Relaxed point defects in LaNb7O12 (P21/c)

Each is one defect in a periodic cell, named by the atoms that it adds and removes. Nearby atoms may have rearranged, and its site needn't be the most stable one. Unless it was free, the lattice is the bulk crystal's, which may come from another functional.

One interstitial Be atom (BeLa4Nb28O48, charge +2), loosely relaxed in r2SCAN:
81
Lattice="0 9.2244 0 -2.5681 0 10.0177 10.7969 0 0.0052" pbc="T T T"
O -0.005 4.655 0.02
O 4.529 2.245 0.17
O 10.659 0.19 0.317
Nb 4.393 5.822 0.301
Nb 9.075 3.443 0.369
O 8.955 7.072 0.416
La 3.514 0.108 0.536
O 7.579 2.077 0.761
Nb 7.481 5.655 0.915
Nb 1.387 3.454 1.169
O 1.353 7.059 1.216
O 5.847 0.013 1.408
O 5.798 4.557 1.398
Nb 10.406 7.764 1.496
Be 10.281 0.903 1.802
Nb 4.057 3.467 1.838
O -0.446 2.41 1.854
O 4.047 7.074 1.867
O 8.858 0.029 2.159
O 2.568 2.083 2.185
O 8.763 4.578 2.155
Nb 2.522 5.709 2.351
Nb 7.079 1.152 2.669
O 0.574 0.013 2.801
O 6.975 6.727 2.792
O 0.864 4.538 2.927
O 5.55 2.492 3.12
O 9.947 6.974 3.149
Nb 5.495 8.116 3.141
Nb 9.895 3.658 3.513
O 3.749 4.594 3.583
O 3.712 9.208 3.568
O 8.344 2.425 3.816
Nb 8.162 8.078 3.845
Nb 1.957 1.076 4.058
O 1.932 6.702 4.195
O 0.444 2.456 4.546
La 6.046 4.751 4.471
Nb 0.41 8.063 4.604
Nb 5.13 1.236 4.671
O 4.988 6.887 4.796
O -1.284 4.657 5.025
O 9.496 0.001 5.06
O 3.221 2.328 5.168
Nb 3.076 7.982 5.293
Nb 7.789 1.186 5.426
O 7.775 6.796 5.473
La 2.176 4.463 5.552
O 6.258 2.519 5.787
Nb 6.238 8.144 5.937
Nb 0.073 1.162 6.197
O -0.125 6.844 6.205
O 4.497 0 6.396
O 4.499 4.59 6.413
Nb 9.078 5.753 6.69
Nb 2.755 1.1 6.832
O -1.737 2.168 6.917
O 2.688 6.712 6.859
O 7.354 4.694 7.061
O 7.426 0.023 7.221
O 1.288 2.505 7.2
Nb 1.173 8.082 7.332
Nb 5.768 3.464 7.663
O -0.512 4.653 7.837
O 5.63 7.104 7.798
O -0.427 0.047 7.99
O 4.248 2.091 8.115
Nb 4.162 5.7 8.144
O 8.65 6.853 8.245
Nb -2.161 1.04 8.428
O 2.424 4.593 8.587
O 2.441 9.202 8.575
O 7.051 2.221 8.803
Nb 6.837 5.753 8.807
Nb 0.688 3.507 9.073
O 0.701 7.104 9.214
La 4.739 9.095 9.41
O -0.834 2.153 9.57
Nb -0.817 5.762 9.611
Nb 3.852 3.35 9.673
O 3.686 6.941 9.801

One interstitial Be atom (BeLa4Nb28O48, atomic moments summing to 1.8 μB), loosely relaxed in r2SCAN:
81
Lattice="0 9.2244 0 -2.5681 0 10.0177 10.7969 0 0.0052" pbc="T T T"
O 4.548 2.262 0.176
O 0.163 0.199 0.317
Nb 4.406 5.837 0.307
O 9.032 7.054 0.337
Nb 9.098 3.418 0.359
La 3.528 0.128 0.509
O 7.583 2.066 0.77
Nb 7.528 5.641 0.9
Nb 1.407 3.521 1.15
O 1.228 6.997 1.221
O 5.815 0.012 1.407
O 5.806 4.576 1.388
Be 0.227 1.02 1.641
Nb 10.286 7.855 1.577
O -0.369 2.387 1.831
Nb 4.07 3.485 1.841
O 4.03 7.122 1.855
O 8.673 9.083 2.047
O 8.758 4.552 2.128
O 2.559 2.082 2.163
Nb 2.517 5.747 2.333
Nb 7.107 1.125 2.673
O 0.677 0.032 2.803
O 6.961 6.703 2.788
O 0.918 4.549 2.933
O 5.557 2.487 3.111
Nb 5.496 8.111 3.143
O -0.816 6.959 3.213
Nb -0.866 3.655 3.493
O 3.769 4.61 3.582
O 3.74 9.213 3.586
O 8.368 2.376 3.789
Nb 8.154 8.053 3.849
Nb 2.012 1.092 4.098
O 1.976 6.719 4.198
La 6.071 4.758 4.48
O 0.502 2.456 4.563
Nb 0.45 8.061 4.627
Nb 5.17 1.232 4.666
O 4.994 6.882 4.801
O -1.257 4.65 5.015
O -1.266 9.222 5.017
O 3.277 2.339 5.192
Nb 3.111 7.989 5.312
Nb 7.821 1.178 5.399
La 2.192 4.473 5.513
O 7.766 6.77 5.453
O 6.291 2.52 5.778
Nb 6.268 8.151 5.937
Nb 0.111 1.174 6.184
O -0.08 6.856 6.199
O 4.522 0.005 6.395
O 4.503 4.572 6.404
Nb -1.704 5.727 6.664
Nb 2.787 1.107 6.85
O -1.703 2.186 6.885
O 2.716 6.704 6.857
O 7.363 4.655 7.036
O 7.45 0.022 7.203
O 1.319 2.509 7.209
Nb 1.195 8.087 7.33
Nb 5.784 3.446 7.667
O -0.468 4.68 7.84
O 5.656 7.083 7.768
O -0.379 0.059 7.969
O 4.26 2.079 8.136
Nb 4.192 5.691 8.135
O 8.65 6.848 8.212
Nb -2.114 1.05 8.395
O 2.459 4.607 8.598
O 2.478 9.201 8.587
O 7.038 2.172 8.809
Nb 6.856 5.724 8.777
Nb 0.709 3.542 9.068
O 0.712 7.145 9.227
La 4.736 9.094 9.46
O -0.81 2.212 9.552
Nb -0.813 5.808 9.61
Nb 3.872 3.357 9.68
O 3.714 6.941 9.795
O -2.551 4.633 9.991

One interstitial Be atom (BeLa4Nb28O48, charge +1, atomic moments summing to 0.9 μB), loosely relaxed in r2SCAN:
81
Lattice="0 9.2244 0 -2.5681 0 10.0177 10.7969 0 0.0052" pbc="T T T"
O 4.547 2.26 0.172
O 0.141 0.197 0.316
Nb 4.406 5.836 0.304
Nb 9.095 3.415 0.359
O 9.013 7.056 0.352
La 3.524 0.125 0.517
O 7.586 2.067 0.771
Nb 7.517 5.642 0.903
Nb 1.408 3.51 1.147
O 1.24 7.008 1.229
O 5.824 0.008 1.409
O 5.811 4.568 1.394
Nb 10.296 7.843 1.562
Be 0.173 1.01 1.654
O -0.375 2.391 1.829
Nb 4.069 3.48 1.838
O 4.035 7.107 1.861
O 8.791 4.564 2.138
O 8.691 9.088 2.06
O 2.56 2.083 2.164
Nb 2.516 5.742 2.335
Nb 7.106 1.12 2.67
O 0.662 0.034 2.807
O 6.965 6.699 2.794
O 0.882 4.553 2.921
O 5.561 2.482 3.106
Nb 5.499 8.106 3.144
O -0.81 6.966 3.202
Nb -0.869 3.649 3.492
O 3.757 4.604 3.579
O 3.741 9.213 3.581
O 8.383 2.391 3.782
Nb 8.161 8.054 3.847
Nb 2.014 1.091 4.091
O 1.971 6.714 4.199
O 0.492 2.465 4.549
La 6.06 4.754 4.469
Nb 0.452 8.065 4.62
Nb 5.169 1.234 4.666
O 4.998 6.881 4.804
O -1.255 4.642 5.011
O -1.266 9.223 5.022
O 3.273 2.34 5.188
Nb 3.11 7.988 5.307
Nb 7.823 1.178 5.4
La 2.208 4.474 5.539
O 7.777 6.767 5.462
O 6.298 2.521 5.773
Nb 6.266 8.147 5.937
Nb 0.111 1.174 6.183
O -0.096 6.854 6.196
O 4.525 0.005 6.395
O 4.515 4.575 6.409
Nb -1.701 5.737 6.672
Nb 2.788 1.107 6.846
O -1.702 2.187 6.882
O 2.713 6.709 6.859
O 7.387 4.657 7.053
O 7.456 0.024 7.2
O 1.319 2.512 7.202
Nb 1.199 8.09 7.33
Nb 5.792 3.445 7.662
O -0.484 4.676 7.837
O 5.658 7.087 7.775
O -0.382 0.062 7.966
O 4.267 2.081 8.13
Nb 4.19 5.698 8.134
O 8.653 6.851 8.213
Nb -2.114 1.056 8.39
O 2.459 4.605 8.591
O 2.472 9.203 8.583
O 7.057 2.182 8.812
Nb 6.857 5.731 8.784
Nb 0.711 3.537 9.066
O 0.714 7.14 9.225
O -0.818 2.213 9.544
La 4.738 9.09 9.453
Nb -0.812 5.81 9.613
Nb 3.872 3.352 9.678
O 3.712 6.935 9.799
O -2.553 4.641 10.001
